Relaxed crystal structures

LaBO3 (P21/m), relaxed in r2SCAN:
{"group": "P2_1/m", "cell": {"a": 4.187, "b": 5.09, "c": 6.436, "beta": 110.39}, "sites": [["La", "2e", 0.3444, 0.25, 0.7244], ["B", "2e", 0.2443, 0.25, 0.247], ["O", "2e", 0.4427, 0.25, 0.1164], ["O", "4f", 0.1699, 0.0173, 0.3279]]}

BAsO3 (R3c), relaxed in r2SCAN:
{"group": "R3c", "cell": {"a": 4.731, "c": 21.319}, "sites": [["As", "6a", 0, 0, 0.9667], ["B", "6a", 0, 0, 0.2589], ["O", "18b", 0.3113, 0.0485, 0.2571]]}

BAsO3 (Cc), relaxed in r2SCAN:
{"group": "Cc", "cell": {"a": 7.893, "b": 4.886, "c": 8.093, "beta": 124.18}, "sites": [["As", "4a", 0.962, 0.5831, 0.242], ["B", "4a", 0.0171, 1.0147, 0.0369], ["O", "4a", 0.8925, 0.8685, 0.0742], ["O", "4a", 0.2142, 0.9307, 0.1192], ["O", "4a", 0.9244, 0.2337, 0.9119]]}

BAsO3 (Cc), relaxed in r2SCAN:
{"group": "Cc", "cell": {"a": 7.78, "b": 4.768, "c": 8.978, "beta": 121.27}, "sites": [["As", "4a", 0.885, 0.9005, 0.229], ["B", "4a", 0.0713, 0.8346, 0.0415], ["O", "4a", 0.9389, 0.9946, 0.0645], ["O", "4a", 0.1862, 0.6439, 0.1677], ["O", "4a", 0.0782, 0.8771, 0.894]]}

BAsO3 (Cc), relaxed in r2SCAN:
{"group": "Cc", "cell": {"a": 4.87, "b": 7.978, "c": 7.149, "beta": 82.05}, "sites": [["As", "4a", 0.631, 0.146, 0.18], ["B", "4a", -0.0452, 0.9019, -0.0427], ["O", "4a", 0.8328, 0.0576, -0.0258], ["O", "4a", 0.1254, 0.8517, 0.084], ["O", "4a", 0.9092, 0.799, 0.8106]]}

SbBO3 (Cc), relaxed in r2SCAN:
{"group": "Cc", "cell": {"a": 5.083, "b": 8.246, "c": 7.349, "beta": 81.32}, "sites": [["Sb", "4a", 0.605, 0.1436, 0.187], ["B", "4a", 0.953, 0.9032, 0.9534], ["O", "4a", 0.8282, 0.0519, 0.9658], ["O", "4a", 0.1209, 0.8608, 0.075], ["O", "4a", 0.9048, 0.7966, 0.8182]]}

LaBO3 (R3m), relaxed in r2SCAN:
{"group": "R3m", "cell": {"a": 5.125, "c": 8.06}, "sites": [["La", "3a", 0, 0, 0.558], ["B", "3a", 0, 0, 0.0063], ["O", "9b", 0.1539, 0.8461, -0.0039]]}

BAsO3 (P213), relaxed in r2SCAN:
{"group": "P2_13", "cell": {"a": 7.655}, "sites": [["As", "4a", 0.5771, 0.5771, 0.5771], ["B", "4a", 0.1495, 0.1495, 0.1495], ["O", "12b", 1.0052, 0.242, 0.201]]}

BAsO3 (P21), relaxed in r2SCAN:
{"group": "P2_1", "cell": {"a": 7.851, "b": 4.361, "c": 5.322, "beta": 125.95}, "sites": [["As", "2a", 0.3331, 0.095, 0.7848], ["B", "2a", 0.0634, -0.0021, 0.9647], ["O", "2a", 0.0333, 0.3094, 0.9482], ["O", "2a", 0.1922, 0.8794, 0.8968], ["O", "2a", 0.5052, 0.2774, 0.1568]]}
